Relaxed crystal structures

MoSe4 (P4/mcc), relaxed in r2SCAN+rVV10:
{"group": "P4/mcc", "cell": {"a": 5.943, "c": 6.294}, "sites": [["Mo", "2a", 0, 0, 0.25], ["Se", "8m", 0.1341, 0.3279, 0]]}

Mo7Se20 (P3), relaxed in r2SCAN+rVV10:
{"group": "P3", "cell": {"a": 8.743, "c": 10.39}, "sites": [["Mo", "1a", 0, 0, 0], ["Mo", "3d", 0.4285, 0.1423, -0.0012], ["Mo", "3d", 0.5715, 0.8571, -0.0008], ["Se", "1b", "1/3", "2/3", 0.1584], ["Se", "1b", "1/3", "2/3", 0.8407], ["Se", "3d", 0.0471, 0.2382, 0.1592], ["Se", "3d", 0.0476, 0.2371, 0.8396], ["Se", "3d", 0.4765, 0.3805, 0.1587], ["Se", "3d", 0.4758, 0.3799, 0.8393], ["Se", "3d", 0.3892, 0.9325, 0.5475], ["Se", "3d", 0.2774, 0.4005, 0.4494]]}
